Relaxed structures: Ag2AlTe3

One point defect at a time was put into Ag2AlTe3: Al vacancy; Ag-on-Al antisite; Te vacancy (site 3 of 3). The perfect cell has 36 atoms. Its lattice was held, and the atoms relaxed.

Ag2AlTe3 (Cc), relaxed in PBEsol:
{"group": "Cc", "cell": {"a": 7.621, "b": 13.272, "c": 7.503, "beta": 109.11}, "sites": [["Ag", "4a", 0.4911, 0.2452, 0.9967], ["Ag", "4a", 0.4981, 0.4166, 0.4988], ["Al", "4a", 0.4836, 0.0825, 0.4864], ["Te", "4a", 0.1145, 0.2546, 0.8785], ["Te", "4a", 0.116, 0.4221, 0.3619], ["Te", "4a", 0.1221, 0.0859, 0.3792]]}

A neutral Al vacancy in Ag2AlTe3 (Cc), 36-atom cell, relaxed in PBEsol:
35
Lattice="-1.337 -6.6358 -7.0929 -1.337 6.6358 -7.0929 10.095 0 -7.0646" pbc="T T T"
Te 7.373 1.176 -18.614
Ag 6.139 -1.095 -17.772
Te 6.117 -1.076 -15.057
Te 2.262 1.091 -15.123
Te 5.918 3.465 -14.927
Al 1.08 -1.147 -14.259
Al 8.658 -1.073 -14.319
Ag 8.628 3.269 -14.281
Ag 4.936 -3.357 -14.093
Ag 4.867 1.135 -14.046
Te 4.835 5.558 -11.761
Te 1.11 3.291 -11.676
Te 1.109 -1.075 -11.56
Te 8.669 -1.059 -11.626
Te 8.531 3.209 -11.556
Te 4.758 -3.299 -11.328
Te 4.773 0.972 -11.299
Ag -0.266 -3.376 -10.819
Al -0.19 1.136 -10.838
Al 3.59 -5.607 -10.702
Al 7.321 1.056 -10.642
Ag 3.627 3.419 -10.594
Ag 7.392 -3.298 -10.52
Ag 3.477 -1.175 -9.974
Te -0.028 -3.163 -8.071
Te -0.061 1.061 -8.146
Te 7.509 1.062 -8.009
Te -0.099 5.52 -7.971
Te 3.653 3.25 -7.888
Te 4.826 -1.134 -7.535
Ag 2.604 -2.741 -7.361
Ag 2.603 0.575 -7.389
Ag -1.297 -5.414 -7.198
Te 2.484 1.064 -4.623
Ag 1.18 -1.123 -3.6

A neutral Ag-on-Al antisite in Ag2AlTe3 (Cc), 36-atom cell, relaxed in PBEsol:
36
Lattice="-1.337 -6.6358 -7.0929 -1.337 6.6358 -7.0929 10.095 0 -7.0646" pbc="T T T"
Te 7.424 1.101 -18.608
Ag 6.158 -1.119 -17.717
Te 2.345 1.077 -15.094
Te 6.135 3.312 -15.062
Te 6.166 -1.131 -15.029
Al 1.056 -1.087 -14.266
Ag 8.707 3.246 -14.266
Al 8.655 -1.092 -14.245
Ag 4.926 -3.376 -14.141
Ag 4.938 1.101 -14.147
Te 1.104 -1.054 -11.612
Te 8.728 -1.034 -11.587
Te 8.659 3.272 -11.561
Te 4.931 1.15 -11.45
Te 1.093 3.26 -11.487
Te 4.916 5.589 -11.523
Te 4.894 -3.386 -11.429
Al -0.181 1.098 -10.763
Al 3.638 -5.566 -10.661
Ag -0.212 -3.274 -10.702
Ag 7.496 -3.307 -10.654
Al 7.435 1.124 -10.705
Ag 3.663 -1.105 -10.64
Ag 3.657 3.389 -10.575
Te -0.106 1.015 -8.099
Te 7.536 1.086 -8.078
Te -0.172 -3.235 -7.994
Te 3.691 -1.129 -7.96
Te -0.096 5.504 -7.959
Te 3.672 3.373 -7.881
Ag -1.345 -5.51 -7.157
Ag 2.38 -3.311 -7.104
Ag 6.237 -1.101 -7.134
Ag 2.443 1.088 -7.09
Te 2.492 1.134 -4.392
Ag 1.213 -1.104 -3.571

A neutral Te vacancy (site 3 of 3) in Ag2AlTe3 (Cc), 36-atom cell, relaxed in PBEsol:
35
Lattice="-1.337 -6.6358 -7.0929 -1.337 6.6358 -7.0929 10.095 0 -7.0646" pbc="T T T"
Te 7.44 1.12 -18.798
Ag 6.029 -1.08 -18.077
Te 6.102 -1.153 -15.288
Te 2.455 0.909 -15.101
Te 5.714 3.425 -15.128
Al 1.053 -1.162 -14.251
Al 8.502 -0.966 -14.314
Ag 8.285 3.647 -14.216
Ag 5.001 -3.376 -14.146
Ag 5.069 1.011 -14.013
Al 6.348 5.517 -13.725
Te 8.713 -1.051 -11.663
Te 4.702 5.459 -11.659
Te 0.993 -1.083 -11.581
Te 8.665 3.203 -11.508
Te 4.942 -3.502 -11.443
Te 1.089 3.178 -11.414
Te 4.99 1.036 -11.323
Ag 3.62 -1.231 -11.136
Al 3.642 -5.601 -10.664
Ag -0.2 -3.423 -10.721
Ag 7.585 -3.315 -10.69
Al -0.263 1.093 -10.684
Al 7.486 1.046 -10.633
Ag 3.623 3.207 -10.495
Te 0.159 -2.678 -8.128
Te 7.862 1.151 -7.979
Te -0.487 1.318 -8.041
Te -0.106 5.657 -7.949
Te 3.703 3.308 -7.808
Ag -0.883 -5.042 -7.334
Ag 1.883 1.61 -6.855
Ag 1.896 -4.238 -6.831
Te 2.489 1.003 -4.335
Ag 1.134 -1.22 -3.556
